Relaxed structures from a DFT study of Si on Rh's site at the coherent twin boundary on (111) in Rh (Fm-3m)

They can include metastable forms and reference structures, such as a clean host or a free molecule. Learned potentials proposed many of the starting structures, and made any amorphous part.

A guest at one site (Rh191Si), relaxed in r2SCAN:
192
Lattice="8.0634 -4.6554 0 0 9.3109 0 0 0 35.1183" pbc="T T T"
Rh 6.736 -2.357 -0.002
Rh 4.032 -2.328 -0.002
Si 0 0 -0.002
Rh 2.654 0 -0.002
Rh 5.376 0 -0.002
Rh 1.327 2.299 -0.002
Rh 4.032 2.328 -0.002
Rh 6.736 2.357 -0.002
Rh 0 4.655 -0.002
Rh 2.688 4.655 -0.002
Rh 5.409 4.655 -0.002
Rh 1.327 7.012 -0.002
Rh 5.373 -3.102 2.191
Rh 1.33 -0.768 2.172
Rh 4.031 -0.78 2.188
Rh 6.723 -0.774 2.188
Rh 0 1.536 2.172
Rh 2.691 1.553 2.191
Rh 5.372 1.554 2.188
Rh 1.34 3.881 2.188
Rh 4.032 3.875 2.188
Rh 6.734 3.888 2.172
Rh 0 6.204 2.191
Rh 2.691 6.21 2.188
Rh 6.722 -3.881 4.385
Rh 2.69 -1.553 4.393
Rh 5.381 -1.553 4.385
Rh 1.342 0.775 4.385
Rh 4.028 0.772 4.385
Rh 6.718 0.781 4.385
Rh 0 3.107 4.393
Rh 2.683 3.103 4.385
Rh 5.373 3.102 4.393
Rh 1.346 5.436 4.385
Rh 4.035 5.427 4.385
Rh 0 7.762 4.385
Rh 4.03 -2.327 6.57
Rh 6.719 -2.328 6.576
Rh 0 0 6.57
Rh 2.688 0.001 6.576
Rh 5.376 0 6.575
Rh 1.345 2.327 6.576
Rh 4.033 2.329 6.57
Rh 6.72 2.327 6.576
Rh 0 4.653 6.57
Rh 2.688 4.655 6.575
Rh 5.376 4.656 6.576
Rh 1.343 6.983 6.576
Rh 5.375 -3.103 8.772
Rh 1.343 -0.775 8.774
Rh 4.031 -0.776 8.776
Rh 6.72 -0.777 8.776
Rh 0 1.551 8.774
Rh 2.688 1.552 8.772
Rh 5.376 1.552 8.776
Rh 1.344 3.879 8.776
Rh 4.033 3.88 8.776
Rh 6.72 3.88 8.774
Rh 0 6.207 8.772
Rh 2.687 6.208 8.776
Rh 4.031 -2.328 10.976
Rh 6.72 -2.328 10.976
Rh 0 0 10.975
Rh 2.688 0 10.976
Rh 5.376 0 10.974
Rh 1.344 2.328 10.976
Rh 4.032 2.328 10.976
Rh 6.719 2.328 10.976
Rh 0 4.655 10.976
Rh 2.688 4.655 10.974
Rh 5.376 4.655 10.976
Rh 1.344 6.983 10.976
Rh 6.719 -3.879 13.164
Rh 2.688 -1.552 13.164
Rh 5.376 -1.552 13.163
Rh 1.344 0.776 13.164
Rh 4.032 0.776 13.163
Rh 6.719 0.776 13.163
Rh 0 3.103 13.164
Rh 2.688 3.104 13.163
Rh 5.376 3.104 13.164
Rh 1.344 5.431 13.163
Rh 4.032 5.431 13.163
Rh 0 7.759 13.164
Rh 5.376 -3.104 15.361
Rh 1.344 -0.776 15.361
Rh 4.032 -0.776 15.361
Rh 6.72 -0.776 15.361
Rh 0 1.552 15.361
Rh 2.687 1.552 15.361
Rh 5.375 1.552 15.361
Rh 1.344 3.88 15.361
Rh 4.032 3.879 15.361
Rh 6.72 3.88 15.361
Rh 0 6.208 15.361
Rh 2.688 6.207 15.361
Rh 4.032 -2.328 17.557
Rh 6.72 -2.328 17.557
Rh 0 0 17.557
Rh 2.688 0 17.557
Rh 5.376 0 17.557
Rh 1.344 2.328 17.557
Rh 4.032 2.328 17.557
Rh 6.72 2.328 17.557
Rh 0 4.655 17.557
Rh 2.688 4.655 17.557
Rh 5.376 4.655 17.557
Rh 1.344 6.983 17.557
Rh 6.72 -3.88 19.753
Rh 2.687 -1.552 19.753
Rh 5.375 -1.552 19.753
Rh 1.344 0.776 19.753
Rh 4.032 0.776 19.753
Rh 6.72 0.776 19.753
Rh 0 3.103 19.753
Rh 2.688 3.104 19.753
Rh 5.376 3.104 19.753
Rh 1.344 5.431 19.753
Rh 4.032 5.432 19.753
Rh 0 7.759 19.753
Rh 5.376 -3.104 21.95
Rh 2.688 1.552 21.95
Rh 0 6.207 21.95
Rh 1.344 -0.776 21.95
Rh 4.032 -0.776 21.95
Rh 6.719 -0.776 21.95
Rh 0 1.552 21.95
Rh 5.376 1.552 21.95
Rh 1.344 3.88 21.95
Rh 4.032 3.88 21.95
Rh 6.719 3.879 21.95
Rh 2.688 6.207 21.95
Rh 4.032 -2.328 24.138
Rh 6.719 -2.328 24.138
Rh 0 0 24.138
Rh 2.688 0 24.138
Rh 5.376 0 24.139
Rh 1.344 2.328 24.138
Rh 4.031 2.328 24.138
Rh 6.72 2.328 24.138
Rh 0 4.656 24.138
Rh 2.688 4.655 24.139
Rh 5.376 4.656 24.138
Rh 1.344 6.983 24.138
Rh 6.72 -3.88 26.34
Rh 2.688 -1.552 26.342
Rh 5.376 -1.552 26.338
Rh 1.343 0.775 26.34
Rh 4.031 0.776 26.338
Rh 6.72 0.777 26.338
Rh 0 3.104 26.342
Rh 2.687 3.103 26.338
Rh 5.375 3.103 26.342
Rh 1.344 5.432 26.338
Rh 4.033 5.431 26.338
Rh 0 7.76 26.34
Rh 4.033 -2.329 28.544
Rh 6.72 -2.327 28.537
Rh 0 0 28.544
Rh 2.688 -0.001 28.537
Rh 5.376 0 28.539
Rh 1.343 2.328 28.537
Rh 4.03 2.327 28.544
Rh 6.719 2.328 28.537
Rh 0 4.657 28.544
Rh 2.688 4.655 28.539
Rh 5.376 4.655 28.537
Rh 1.345 6.984 28.537
Rh 5.373 -3.102 30.72
Rh 1.342 -0.775 30.729
Rh 4.028 -0.772 30.729
Rh 6.718 -0.781 30.729
Rh 0 1.549 30.729
Rh 2.69 1.553 30.72
Rh 5.381 1.553 30.729
Rh 1.346 3.875 30.729
Rh 4.035 3.883 30.729
Rh 6.722 3.881 30.729
Rh 0 6.204 30.72
Rh 2.683 6.208 30.729
Rh 6.734 -3.888 32.942
Rh 2.691 -1.553 32.922
Rh 5.372 -1.554 32.926
Rh 1.33 0.768 32.942
Rh 4.031 0.78 32.926
Rh 6.723 0.774 32.926
Rh 0 3.107 32.922
Rh 2.691 3.101 32.926
Rh 5.373 3.102 32.922
Rh 1.34 5.43 32.926
Rh 4.032 5.435 32.926
Rh 0 7.775 32.942
